Relaxed surfaces of Cu5N10Sr6La4Ba10O10 (Immm)

Miller indices refer to the conventional cell with roughly a = 3.8 Å, b = 19.1 Å, c = 23.6 Å. A slab's termination, or an adsorbate's site, needn't be the most stable one. Unless it was free, the lattice is the bulk crystal's, which may come from another functional.

A (001) slab with Ba4 beyond the crystal's formula (44 Ba, 20 Cu, 16 La, 40 N, 40 O and 24 Sr atoms), relaxed in PBEsol:
184
Lattice="3.8055 0 0 0 38.0972 0 0 0 42.4775" pbc="T T F"
O 0 0 8.026
Ba 1.903 1.754 8.013
Ba 1.903 36.337 8.005
O 1.903 1.915 10.394
O 1.903 36.171 10.382
Ba 0 3.864 10.933
Ba 0 7.603 10.919
Ba 0 11.255 10.943
Ba 0 14.95 10.909
Ba 0 19.354 10.918
Ba 0 22.945 10.94
Ba 0 26.766 10.921
Ba 0 30.448 10.896
Ba 0 34.206 10.917
Ba 0 38.086 10.904
O 1.903 9.485 11.13
O 1.903 20.988 11.092
O 1.903 28.598 11.11
O 1.903 13.327 11.224
O 1.903 24.797 11.242
O 1.903 5.703 11.294
O 1.903 32.38 11.272
N 0 15.089 13.399
N 0 19.009 13.397
N 0 3.86 13.468
La 1.903 5.697 13.544
N 0 7.478 13.504
Sr 1.903 9.467 13.545
N 0 11.512 13.478
La 1.903 13.272 13.545
Sr 1.903 20.977 13.546
N 0 23.015 13.488
La 1.903 24.818 13.506
N 0 26.601 13.489
Sr 1.903 28.605 13.517
N 0 30.618 13.49
La 1.903 32.376 13.521
N 0 34.233 13.454
N 0 38.093 13.468
Sr 1.903 1.864 13.565
Sr 1.903 17.165 13.589
Sr 1.903 36.212 13.557
Cu 0 -0.001 15.33
Cu 0 3.882 15.34
Cu 0 11.494 15.346
Cu 0 15.107 15.287
Cu 0 19.011 15.274
Cu 0 22.997 15.344
Cu 0 26.606 15.346
Cu 0 30.578 15.347
Cu 0 34.211 15.325
Cu 0 7.52 15.363
N 0 15.062 17.118
N 0 19.038 17.103
N 0 0.001 17.159
Sr 1.903 1.883 17.244
N 0 3.969 17.174
N 0 7.521 17.202
N 0 11.526 17.178
Sr 1.903 17.157 17.212
Sr 1.903 20.947 17.198
N 0 23.011 17.186
N 0 26.572 17.185
Sr 1.903 28.582 17.236
N 0 30.584 17.186
N 0 34.134 17.161
Sr 1.903 36.212 17.235
La 1.903 5.721 17.282
Sr 1.903 9.503 17.258
La 1.903 13.299 17.278
La 1.903 24.79 17.261
La 1.903 32.371 17.265
O 1.903 5.717 19.579
O 1.903 13.33 19.58
O 1.903 24.766 19.568
O 1.903 32.389 19.567
O 1.903 9.529 19.725
O 1.903 17.085 19.73
Ba 0 19.064 19.715
O 1.903 20.967 19.727
O 1.903 28.58 19.707
O 1.903 36.154 19.748
O 1.903 1.948 19.753
Ba 0 3.766 19.832
Ba 0 15.277 19.804
Ba 0 22.829 19.789
Ba 0 26.724 19.849
Ba 0 34.324 19.812
Ba 0 38.093 19.764
Ba 0 7.652 19.883
Ba 0 11.362 19.882
Ba 0 30.434 19.856
Ba 1.903 1.849 22.628
Ba 1.903 17.21 22.595
Ba 1.903 20.921 22.595
Ba 1.903 24.806 22.645
Ba 1.903 36.236 22.621
Ba 1.903 5.744 22.688
O 0 11.488 22.748
Ba 1.903 13.296 22.673
O 0 26.625 22.724
Ba 1.903 28.577 22.714
O 0 30.516 22.729
Ba 1.903 32.346 22.665
O 0 7.606 22.751
Ba 1.903 9.509 22.762
O 0 19.044 22.753
O 0 38.09 22.771
O 0 3.807 22.909
O 0 15.243 22.898
O 0 22.856 22.899
O 0 34.281 22.911
La 0 3.783 25.216
La 0 15.274 25.199
Sr 0 19.07 25.22
La 0 22.852 25.196
Sr 0 26.69 25.234
Sr 0 30.458 25.242
La 0 34.299 25.213
Sr 0 38.088 25.242
N 1.903 2.001 25.292
N 1.903 5.561 25.291
Sr 0 7.626 25.279
Sr 0 11.416 25.265
N 1.903 17.047 25.3
N 1.903 21.052 25.276
N 1.903 24.604 25.303
N 1.903 28.571 25.318
N 1.903 32.536 25.317
N 1.903 36.086 25.292
N 1.903 9.535 25.374
N 1.903 13.511 25.36
Cu 1.903 1.967 27.131
Cu 1.903 5.575 27.134
Cu 1.903 17.079 27.132
Cu 1.903 21.053 27.114
Cu 1.903 24.691 27.138
Cu 1.903 28.574 27.147
Cu 1.903 36.092 27.13
Cu 1.903 9.562 27.204
Cu 1.903 13.466 27.191
Cu 1.903 32.459 27.153
Sr 0 7.596 28.931
Sr 0 11.408 28.889
La 0 15.301 28.933
Sr 0 19.106 28.933
La 0 22.876 28.933
Sr 0 26.709 28.912
Sr 0 30.458 28.92
N 1.903 1.972 28.989
La 0 3.755 28.971
N 1.903 5.558 28.989
N 1.903 17.061 28.999
N 1.903 21.095 28.974
N 1.903 24.712 29.01
N 1.903 28.577 29.009
N 1.903 32.437 29.023
La 0 34.294 28.957
N 1.903 36.052 28.987
Sr 0 38.065 28.96
N 1.903 9.564 29.08
N 1.903 13.483 29.079
O 0 3.776 31.235
O 0 22.87 31.183
O 0 34.29 31.206
O 0 15.246 31.254
O 0 19.088 31.348
O 0 7.585 31.385
O 0 38.072 31.368
Ba 1.903 5.628 31.537
Ba 1.903 17.318 31.534
Ba 1.903 24.709 31.545
Ba 1.903 1.807 31.556
Ba 1.903 9.219 31.559
Ba 1.903 13.623 31.569
Ba 1.903 20.97 31.559
Ba 1.903 28.584 31.574
Ba 1.903 32.464 31.561
Ba 1.903 36.222 31.581
O 0 26.658 32.083
O 0 30.499 32.096
Ba 0 26.819 34.464
O 1.903 28.573 34.451
Ba 0 30.333 34.472

A (001) slab (10 Ba, 5 Cu, 4 La, 10 N, 10 O and 6 Sr atoms), relaxed in PBEsol:
45
Lattice="3.8055 0 0 0 19.0486 0 0 0 24.835" pbc="T T F"
Ba 0 0 8.018
Ba 0 3.738 7.976
Ba 0 7.66 7.976
Ba 0 11.389 7.976
Ba 0 15.311 7.976
O 1.903 1.945 8.165
O 1.903 9.524 8.158
O 1.903 17.104 8.165
O 1.903 5.74 8.29
O 1.903 13.309 8.29
La 1.903 5.717 10.537
La 1.903 13.331 10.537
N 0 0 10.595
Sr 1.903 1.895 10.579
N 0 3.959 10.577
N 0 7.526 10.572
Sr 1.903 9.524 10.569
N 0 11.523 10.572
N 0 15.089 10.577
Sr 1.903 17.154 10.579
Cu 0 0 12.418
Cu 0 3.925 12.418
Cu 0 7.554 12.418
Cu 0 11.495 12.418
Cu 0 15.123 12.418
N 0 0 14.24
Sr 1.903 1.895 14.256
N 0 3.959 14.258
La 1.903 5.717 14.299
N 0 7.526 14.263
Sr 1.903 9.524 14.266
N 0 11.523 14.263
La 1.903 13.331 14.299
N 0 15.089 14.258
Sr 1.903 17.154 14.256
O 1.903 5.74 16.545
O 1.903 13.309 16.545
O 1.903 1.945 16.67
O 1.903 9.524 16.677
O 1.903 17.104 16.67
Ba 0 0 16.817
Ba 0 3.738 16.859
Ba 0 7.66 16.859
Ba 0 11.389 16.859
Ba 0 15.311 16.859

A (001) slab with Ba4O2 beyond the crystal's formula (24 Ba, 10 Cu, 8 La, 20 N, 22 O and 12 Sr atoms), relaxed in PBEsol:
96
Lattice="3.8055 0 0 0 38.0972 0 0 0 30.6826" pbc="T T F"
O 0 0 7.976
Ba 1.903 1.759 7.962
Ba 1.903 36.338 7.962
O 1.903 1.933 10.338
O 1.903 36.164 10.338
Ba 0 0 10.842
Ba 0 3.917 10.854
Ba 0 7.696 10.874
Ba 0 11.404 10.916
Ba 0 26.693 10.916
Ba 0 30.401 10.874
Ba 0 34.18 10.854
Ba 0 15.317 10.952
Ba 0 19.049 11.013
Ba 0 22.78 10.952
O 1.903 9.551 11.095
O 1.903 28.546 11.095
O 1.903 5.754 11.225
O 1.903 17.107 11.156
O 1.903 20.99 11.156
O 1.903 32.344 11.225
O 1.903 13.345 11.251
O 1.903 24.752 11.251
N 0 0 13.397
N 0 3.874 13.381
N 0 34.224 13.381
Sr 1.903 1.888 13.473
La 1.903 5.733 13.473
N 0 7.493 13.47
Sr 1.903 9.523 13.497
N 0 11.514 13.512
La 1.903 13.329 13.495
La 1.903 24.768 13.495
N 0 26.584 13.512
Sr 1.903 28.574 13.497
N 0 30.604 13.47
La 1.903 32.365 13.473
Sr 1.903 36.209 13.473
N 0 15.078 13.597
Sr 1.903 17.165 13.558
N 0 19.049 13.601
Sr 1.903 20.932 13.558
N 0 23.019 13.597
Cu 0 0 15.253
Cu 0 3.883 15.253
Cu 0 7.546 15.325
Cu 0 30.551 15.325
Cu 0 34.214 15.253
Cu 0 11.503 15.358
Cu 0 15.165 15.43
Cu 0 19.049 15.43
Cu 0 22.932 15.43
Cu 0 26.594 15.358
N 0 0 17.082
Sr 1.903 1.884 17.124
N 0 3.971 17.086
N 0 34.127 17.086
Sr 1.903 36.214 17.124
La 1.903 5.719 17.187
N 0 7.535 17.17
Sr 1.903 9.526 17.185
N 0 11.555 17.213
La 1.903 13.316 17.21
Sr 1.903 17.161 17.21
Sr 1.903 20.937 17.21
La 1.903 24.781 17.21
N 0 26.542 17.213
Sr 1.903 28.571 17.185
N 0 30.562 17.17
La 1.903 32.378 17.187
N 0 15.175 17.301
N 0 19.049 17.286
N 0 22.922 17.301
O 1.903 5.703 19.432
O 1.903 32.394 19.432
O 1.903 1.942 19.527
O 1.903 13.295 19.458
O 1.903 24.802 19.458
O 1.903 36.155 19.527
O 1.903 9.497 19.588
O 1.903 28.6 19.588
Ba 0 0 19.67
Ba 0 3.731 19.73
Ba 0 34.366 19.73
Ba 0 7.644 19.767
Ba 0 11.352 19.809
Ba 0 15.131 19.828
Ba 0 19.049 19.841
Ba 0 22.966 19.828
Ba 0 26.745 19.809
Ba 0 30.453 19.767
O 1.903 17.115 20.344
O 1.903 20.982 20.344
Ba 1.903 17.289 22.721
O 0 19.049 22.707
Ba 1.903 20.808 22.721

A (001) slab with Ba10Cu5La4N10Sr6O8 beyond the crystal's formula (40 Ba, 20 Cu, 16 La, 40 N, 38 O and 24 Sr atoms), relaxed in PBEsol:
178
Lattice="7.6111 0 0 0 19.0486 0 0 0 36.6299" pbc="T T F"
Ba 3.889 3.85 7.999
Ba 7.515 3.851 7.998
Ba 3.795 7.683 7.98
Ba 7.608 7.683 7.98
Ba 3.798 11.388 7.978
Ba 7.605 11.388 7.978
Ba 0.004 15.268 8.001
Ba 3.789 15.268 8.001
Ba 3.879 18.946 8.035
Ba 7.526 18.946 8.035
O 5.702 1.966 8.158
O 1.896 9.504 8.156
O 5.702 9.521 8.153
O 1.896 17.131 8.167
O 5.702 17.185 8.185
O 5.702 5.634 8.295
O 1.896 5.693 8.287
O 1.896 13.346 8.296
O 5.702 13.327 8.293
N 0.009 3.934 10.539
N 3.784 3.934 10.541
La 1.896 5.717 10.538
N 3.813 7.51 10.534
N 7.591 7.51 10.535
N 3.795 11.518 10.542
N 7.609 11.518 10.542
La 5.702 13.321 10.549
N 0.017 0.029 10.553
N 3.777 0.029 10.553
Sr 5.703 1.895 10.569
La 5.702 5.734 10.603
Sr 1.896 9.522 10.576
Sr 5.702 9.527 10.571
La 1.896 13.324 10.557
N 3.807 15.098 10.57
N 7.598 15.098 10.57
Sr 5.703 17.147 10.641
Sr 1.897 17.161 10.583
Sr 1.897 1.885 10.805
Cu 0.005 0.017 12.407
Cu 3.793 0.017 12.407
Cu 0.001 3.93 12.407
Cu 3.797 3.929 12.408
Cu 3.805 7.531 12.396
Cu 7.604 7.531 12.397
Cu 3.8 11.505 12.399
Cu 7.609 11.505 12.399
Cu 3.803 15.113 12.422
Cu 7.606 15.113 12.422
N 3.804 0.002 14.234
N 7.609 0.002 14.234
N 3.808 3.965 14.244
N 7.605 3.965 14.242
N 3.806 7.514 14.231
N 7.608 7.514 14.232
N 3.804 11.528 14.237
N 7.61 11.528 14.237
Sr 5.706 1.894 14.283
La 1.901 5.734 14.326
Sr 1.901 9.53 14.299
Sr 5.707 9.527 14.297
La 1.902 13.318 14.328
La 5.707 13.318 14.324
N 3.804 15.088 14.265
N 7.61 15.087 14.265
Sr 1.901 17.152 14.286
Sr 5.707 17.15 14.306
Sr 1.901 1.891 14.356
La 5.707 5.737 14.354
O 1.901 5.72 16.63
O 1.903 13.321 16.629
O 5.707 13.323 16.626
O 5.708 5.724 16.651
O 1.903 1.951 16.844
O 5.706 1.953 16.831
O 1.901 9.524 16.763
O 5.708 9.519 16.764
O 1.901 17.112 16.829
O 5.708 17.109 16.829
Ba 3.811 19.035 16.833
Ba 7.604 19.036 16.834
Ba 3.808 3.778 16.893
Ba 7.607 3.776 16.893
Ba 0.004 7.678 16.934
Ba 3.801 7.678 16.933
Ba 3.807 11.388 16.928
Ba 7.609 11.39 16.925
Ba 0.001 15.268 16.882
Ba 3.802 15.269 16.882
Ba 1.908 1.846 19.697
Ba 5.705 1.847 19.696
Ba 1.9 5.747 19.737
Ba 5.713 5.749 19.737
Ba 1.906 13.304 19.748
Ba 5.707 13.305 19.748
Ba 1.902 17.185 19.702
Ba 5.711 17.183 19.705
O 0.002 7.571 19.798
O 3.805 7.573 19.786
Ba 1.898 9.538 19.797
Ba 5.715 9.537 19.795
O 0 11.464 19.8
O 3.807 11.461 19.801
O 0 0.005 19.866
O 3.807 0.001 19.867
O 0 3.8 19.979
O 3.807 3.804 20
O 0.001 15.25 20.004
O 3.806 15.252 20.001
La 0.001 3.787 22.276
La 3.807 3.79 22.304
Sr 0.002 7.63 22.347
Sr 3.807 7.633 22.274
Sr 0.002 11.422 22.323
Sr 3.808 11.42 22.343
La 0.002 15.255 22.306
La 3.806 15.255 22.302
Sr 0.001 19.046 22.333
Sr 3.807 19.043 22.331
N 1.903 2.011 22.399
N 5.711 2.011 22.398
N 1.9 5.559 22.386
N 5.714 5.559 22.388
N 1.904 9.523 22.396
N 5.711 9.522 22.396
N 1.905 13.485 22.365
N 5.709 13.486 22.365
N 1.905 17.045 22.393
N 5.709 17.045 22.393
Cu 1.903 1.993 24.234
Cu 5.716 1.993 24.233
Cu 1.911 5.595 24.222
Cu 5.708 5.595 24.223
Cu 1.916 9.507 24.223
Cu 5.703 9.507 24.223
Cu 1.905 13.46 24.208
Cu 5.713 13.46 24.208
Cu 1.909 17.068 24.231
Cu 5.71 17.068 24.231
Sr 3.811 7.639 25.825
La 0.006 3.791 26.027
Sr 0.006 11.426 25.989
Sr 3.811 11.412 26.047
Sr 3.812 0.002 26.054
N 1.895 2.015 26.095
N 5.729 2.015 26.095
La 3.812 3.807 26.092
N 1.924 5.59 26.089
N 5.699 5.59 26.091
Sr 0.006 7.629 26.061
N 1.931 9.496 26.076
N 5.691 9.496 26.076
N 1.902 13.475 26.06
N 5.722 13.475 26.06
La 3.812 15.249 26.073
La 0.006 15.252 26.081
N 1.914 17.054 26.088
N 5.71 17.054 26.088
Sr 0.006 19.046 26.059
O 3.812 3.832 28.343
O 0.007 3.89 28.334
O 0.006 15.246 28.337
O 3.812 15.227 28.333
O 0.006 11.387 28.445
O 0.007 0.003 28.477
O 3.812 0.02 28.474
O 0.007 7.558 28.471
O 3.812 11.442 28.463
Ba 1.82 5.674 28.631
Ba 5.805 5.674 28.632
Ba 1.83 9.627 28.595
Ba 5.793 9.627 28.595
Ba 1.919 13.304 28.629
Ba 5.704 13.304 28.629
Ba 1.913 1.841 28.65
Ba 5.711 1.841 28.65
Ba 1.91 17.185 28.652
Ba 5.714 17.184 28.652

A (001) slab with Ba10Cu5La4N8Sr6O8 beyond the crystal's formula (40 Ba, 20 Cu, 16 La, 38 N, 38 O and 24 Sr atoms), relaxed in PBEsol:
176
Lattice="3.8055 0 0 0 38.0972 0 0 0 36.6299" pbc="T T F"
Ba 0 0.023 7.913
Ba 0 23.145 7.905
Ba 0 26.845 7.948
Ba 0 7.626 8.035
Ba 0 11.313 8.031
Ba 0 15.127 8.018
Ba 0 18.717 7.958
Ba 0 30.516 7.957
Ba 0 34.377 8.017
Ba 0 3.762 8.073
O 1.903 17.078 8.147
O 1.903 28.644 8.129
O 1.903 9.453 8.215
O 1.903 24.778 8.222
O 1.903 1.816 8.347
O 1.903 13.265 8.331
O 1.903 32.462 8.307
O 1.903 36.301 8.316
O 1.903 5.649 8.376
N 0 19.079 10.432
N 0 23.011 10.396
La 1.903 24.817 10.543
N 0 26.596 10.469
N 0 30.623 10.514
N 0 3.877 10.645
La 1.903 5.748 10.637
N 0 7.469 10.608
Sr 1.903 9.5 10.636
N 0 11.477 10.584
La 1.903 13.275 10.6
N 0 15.067 10.558
Sr 1.903 17.113 10.602
Sr 1.903 20.923 10.604
Sr 1.903 28.612 10.556
La 1.903 32.364 10.568
N 0 34.223 10.582
Sr 1.903 2.062 10.717
Sr 1.903 36.046 10.682
Cu 0 19.077 12.31
Cu 0 22.984 12.285
Cu 0 26.607 12.34
Cu 0 11.478 12.446
Cu 0 15.089 12.417
Cu 0 30.58 12.384
Cu 0 34.175 12.45
Cu 0 0.005 12.477
Cu 0 3.933 12.512
Cu 0 7.515 12.475
N 0 19.047 14.141
N 0 23.028 14.116
Sr 1.903 20.924 14.232
N 0 26.572 14.168
N 0 30.58 14.218
N 0 0.011 14.299
N 0 3.972 14.349
N 0 7.515 14.313
N 0 11.515 14.285
N 0 15.074 14.258
Sr 1.903 17.142 14.255
La 1.903 24.779 14.266
Sr 1.903 28.581 14.266
La 1.903 32.375 14.34
N 0 34.133 14.286
Sr 1.903 36.214 14.349
Sr 1.903 1.908 14.381
La 1.903 5.742 14.423
Sr 1.903 9.524 14.36
La 1.903 13.305 14.352
O 1.903 24.757 16.56
O 1.903 32.364 16.643
O 1.903 5.727 16.737
O 1.903 13.334 16.654
O 1.903 21.009 16.742
O 1.903 28.555 16.732
O 1.903 9.529 16.836
O 1.903 17.129 16.78
Ba 0 19.036 16.759
Ba 0 22.811 16.817
Ba 0 0.002 16.907
O 1.903 1.933 16.905
Ba 0 15.277 16.871
Ba 0 26.704 16.874
Ba 0 30.424 16.903
Ba 0 34.315 16.91
O 1.903 36.156 16.867
Ba 0 3.787 16.962
Ba 0 7.688 16.999
Ba 0 11.394 16.967
Ba 1.903 20.885 19.631
Ba 1.903 17.179 19.663
Ba 1.903 24.785 19.667
O 0 26.64 19.724
Ba 1.903 28.571 19.723
Ba 1.903 32.355 19.72
Ba 1.903 36.246 19.727
Ba 1.903 1.868 19.756
Ba 1.903 5.762 19.812
O 0 11.443 19.85
Ba 1.903 13.295 19.759
O 0 19.044 19.794
O 0 30.514 19.763
O 0 0.018 19.898
O 0 7.564 19.888
Ba 1.903 9.537 19.871
O 0 22.846 19.893
O 0 15.239 19.976
O 0 34.306 19.987
O 0 3.816 20.07
La 0 22.831 22.207
Sr 0 26.665 22.249
La 0 15.267 22.278
N 1.903 17.058 22.345
Sr 0 19.049 22.27
N 1.903 21.058 22.316
N 1.903 24.601 22.281
N 1.903 28.562 22.331
Sr 0 30.456 22.28
N 1.903 32.537 22.344
La 0 34.295 22.289
La 0 3.794 22.364
Sr 0 7.649 22.398
Sr 0 11.431 22.375
N 1.903 13.499 22.372
N 1.903 36.09 22.412
Sr 0 38.089 22.364
N 1.903 2.001 22.462
N 1.903 5.545 22.514
N 1.903 9.526 22.489
Cu 1.903 24.64 24.118
Cu 1.903 13.484 24.213
Cu 1.903 17.095 24.184
Cu 1.903 21.057 24.154
Cu 1.903 28.567 24.152
Cu 1.903 32.495 24.18
Cu 1.903 36.09 24.245
Cu 1.903 1.966 24.29
Cu 1.903 5.589 24.345
Cu 1.903 9.496 24.32
Sr 0 26.511 25.913
Sr 0 30.624 25.948
Sr 0 7.65 26.026
Sr 0 11.46 26.028
La 0 15.298 26.03
N 1.903 17.096 26.046
Sr 0 19.073 25.994
N 1.903 21.104 26.022
La 0 22.825 25.993
N 1.903 24.696 25.985
N 1.903 32.447 26.048
La 0 3.756 26.087
N 1.903 13.506 26.072
La 0 34.306 26.062
N 1.903 36.047 26.116
Sr 0 38.058 26.074
N 1.903 1.976 26.16
N 1.903 5.562 26.234
N 1.903 9.494 26.197
O 0 15.308 28.299
O 0 22.924 28.254
O 0 26.757 28.283
O 0 30.369 28.314
O 0 34.208 28.323
O 0 3.795 28.408
O 0 19.119 28.414
O 0 11.494 28.483
O 0 38.026 28.5
Ba 1.903 13.446 28.612
Ba 1.903 17.26 28.599
Ba 1.903 20.947 28.595
Ba 1.903 24.81 28.557
Ba 1.903 32.293 28.613
Ba 1.903 1.727 28.682
Ba 1.903 5.428 28.725
Ba 1.903 9.856 28.672
Ba 1.903 28.549 28.717
Ba 1.903 36.154 28.673

A (001) slab with Ba10Cu5La4N8Sr6O8 beyond the crystal's formula (40 Ba, 20 Cu, 16 La, 38 N, 38 O and 24 Sr atoms), relaxed in PBEsol:
176
Lattice="7.6111 0 0 0 19.0486 0 0 0 36.6299" pbc="T T F"
Ba 3.981 18.888 7.646
Ba 3.863 3.833 8.012
Ba 7.507 3.866 7.988
Ba 0 7.681 7.983
Ba 3.8 7.669 7.976
Ba 0.014 11.377 7.983
Ba 3.818 11.376 7.979
Ba 0.04 15.241 7.991
Ba 3.82 15.237 8.017
Ba 7.602 18.968 8.061
O 5.612 1.839 8.187
O 1.914 9.503 8.16
O 5.705 9.512 8.157
O 2.038 17.218 8.189
O 5.709 17.21 8.187
O 5.702 5.636 8.302
O 1.865 5.66 8.295
O 5.759 13.35 8.297
O 1.908 13.352 8.301
N 3.772 3.894 10.55
N 7.6 3.886 10.519
N 3.807 7.489 10.52
N 7.592 7.493 10.533
N 0.019 11.526 10.538
N 3.821 11.53 10.522
N 0.03 15.143 10.534
N 0.041 0.023 10.561
Sr 5.743 1.938 10.577
La 1.89 5.73 10.551
La 5.694 5.742 10.608
Sr 1.911 9.518 10.581
Sr 5.71 9.52 10.576
La 1.922 13.304 10.568
La 5.73 13.299 10.559
N 3.841 15.126 10.565
Sr 1.892 17.1 10.589
Sr 5.811 17.06 10.629
Sr 1.802 1.988 10.817
Cu 0.011 0.01 12.423
Cu 3.807 0.007 12.439
Cu 3.794 3.914 12.42
Cu 7.595 3.928 12.404
Cu 3.802 7.526 12.39
Cu 7.604 7.525 12.4
Cu 0.011 11.507 12.402
Cu 3.815 11.507 12.389
Cu 0.019 15.115 12.406
Cu 3.823 15.126 12.424
N 3.793 0.011 14.249
N 7.598 3.977 14.231
N 3.805 7.515 14.223
N 7.608 7.518 14.236
N 0.004 11.523 14.24
N 3.807 11.527 14.224
N 0.003 15.078 14.24
N 7.608 0 14.259
Sr 5.716 1.895 14.298
N 3.809 3.969 14.259
La 1.902 5.732 14.329
Sr 1.904 9.529 14.303
Sr 5.71 9.527 14.294
La 1.91 13.317 14.33
La 5.71 13.32 14.327
N 3.81 15.084 14.271
Sr 1.895 17.153 14.299
Sr 5.713 17.154 14.308
Sr 1.9 1.883 14.362
La 5.702 5.738 14.359
O 1.896 5.72 16.632
O 1.9 13.323 16.63
O 5.716 13.327 16.633
O 5.713 5.723 16.662
O 5.703 1.95 16.835
O 1.911 9.525 16.778
O 5.703 9.521 16.757
O 1.908 17.109 16.837
O 5.705 17.106 16.828
Ba 7.605 19.037 16.84
O 1.907 1.947 16.853
Ba 3.807 3.78 16.897
Ba 7.607 3.774 16.898
Ba 0.001 7.677 16.926
Ba 3.803 7.676 16.93
Ba 3.812 11.389 16.924
Ba 7.609 11.389 16.917
Ba 0.003 15.27 16.881
Ba 3.806 15.265 16.884
Ba 3.814 19.034 16.864
Ba 1.905 1.849 19.7
Ba 5.707 1.847 19.704
Ba 1.902 5.744 19.733
Ba 5.712 5.75 19.732
Ba 1.902 13.308 19.746
Ba 5.706 13.302 19.749
Ba 1.897 17.184 19.706
Ba 5.711 17.184 19.713
O 0.005 7.574 19.795
O 3.802 7.577 19.776
Ba 1.894 9.539 19.766
Ba 5.714 9.536 19.79
O 0.003 11.467 19.801
O 3.801 11.464 19.793
O 0.006 0.003 19.873
O 3.798 -0.001 19.852
O 3.813 3.804 19.998
O 7.606 3.802 19.968
O 7.603 15.246 19.997
O 3.809 15.25 20
La 0.006 3.786 22.271
La 3.806 3.792 22.301
Sr 3.809 7.641 22.268
Sr 7.603 7.63 22.332
Sr 3.814 11.42 22.331
Sr 7.607 11.419 22.322
La 3.798 15.256 22.3
La 7.609 15.253 22.303
Sr 3.805 19.044 22.327
Sr 7.61 19.046 22.336
N 1.903 2.01 22.407
N 5.712 2.006 22.394
N 5.721 5.548 22.399
N 1.9 5.555 22.371
N 1.916 9.514 22.381
N 5.711 9.524 22.37
N 1.898 13.489 22.359
N 5.705 13.494 22.39
N 1.901 17.046 22.406
N 5.704 17.049 22.389
Cu 1.906 1.999 24.24
Cu 5.715 1.999 24.23
Cu 1.914 5.61 24.21
Cu 5.724 5.596 24.226
Cu 1.901 9.517 24.191
Cu 5.697 9.515 24.207
Cu 1.885 13.447 24.206
Cu 5.69 13.458 24.224
Cu 1.894 17.066 24.24
Cu 5.697 17.066 24.228
Sr 3.906 7.536 25.813
Sr 3.797 0.006 26.049
La 0.015 3.783 26.022
Sr 3.817 11.472 26.04
Sr 7.508 11.513 26.001
Sr 7.61 0.004 26.054
N 1.901 2.036 26.109
N 5.728 2.032 26.097
La 3.818 3.794 26.079
N 1.936 5.631 26.08
N 5.72 5.639 26.11
Sr 7.577 7.586 26.053
N 5.667 9.501 26.069
N 1.867 13.447 26.064
N 5.678 13.43 26.096
La 3.786 15.269 26.062
La 7.589 15.273 26.071
N 1.888 17.043 26.108
N 5.689 17.047 26.091
O 0.007 3.889 28.328
O 3.843 3.864 28.334
O 3.801 15.221 28.329
O 7.56 15.223 28.333
O 0.096 7.685 28.443
O -0.001 11.363 28.443
O 3.67 11.355 28.441
O 0.004 0.012 28.473
O 3.794 0.022 28.47
Ba 5.709 1.844 28.647
Ba 1.845 5.691 28.618
Ba 5.812 5.659 28.642
Ba 5.717 9.605 28.569
Ba 1.888 13.336 28.613
Ba 5.668 13.331 28.639
Ba 5.694 17.196 28.647
Ba 1.908 1.855 28.654
Ba 1.891 17.197 28.651
Ba 1.727 9.684 28.984

A (001) slab with Ba8O6 beyond the crystal's formula (18 Ba, 5 Cu, 4 La, 10 N, 16 O and 6 Sr atoms), relaxed in PBEsol:
59
Lattice="3.8055 0 0 0 19.0486 0 0 0 30.9699" pbc="T T F"
Ba 1.903 1.692 8.146
O 0 0.095 8.223
Ba 1.903 9.734 8.178
Ba 1.903 17.094 8.24
O 0 11.332 8.302
Ba 1.903 13.405 8.356
O 0 15.181 8.355
O 1.903 1.977 10.593
O 1.903 9.47 10.648
O 1.903 17.185 10.761
Ba 0 0.058 11.036
Ba 0 3.883 11.027
Ba 0 7.53 11.032
Ba 0 11.355 11.056
O 1.903 13.326 11.112
Ba 0 15.328 11.069
O 1.903 5.715 11.452
N 0 0.001 13.635
N 0 3.906 13.589
N 0 7.578 13.595
La 1.903 13.333 13.574
Sr 1.903 17.206 13.636
Sr 1.903 1.904 13.654
La 1.903 5.708 13.69
Sr 1.903 9.495 13.652
N 0 11.519 13.66
N 0 15.076 13.673
Cu 0 0 15.485
Cu 0 3.905 15.459
Cu 0 7.577 15.465
Cu 0 11.472 15.505
Cu 0 15.144 15.511
N 0 -0.001 17.335
Sr 1.903 1.843 17.334
N 0 3.972 17.297
N 0 7.53 17.309
Sr 1.903 9.553 17.318
La 1.903 13.341 17.28
Sr 1.903 17.145 17.316
La 1.903 5.716 17.396
N 0 11.471 17.375
N 0 15.142 17.38
O 1.903 13.333 19.518
Ba 0 3.721 19.901
O 1.903 5.723 19.858
Ba 0 7.693 19.914
Ba 0 11.519 19.938
Ba 0 15.166 19.943
Ba 0 18.991 19.934
O 1.903 1.863 20.209
O 1.903 9.579 20.321
O 1.903 17.072 20.377
O 0 3.868 22.614
Ba 1.903 5.644 22.614
Ba 1.903 1.954 22.729
O 0 7.716 22.668
O 0 18.954 22.747
Ba 1.903 9.314 22.792
Ba 1.903 17.356 22.824
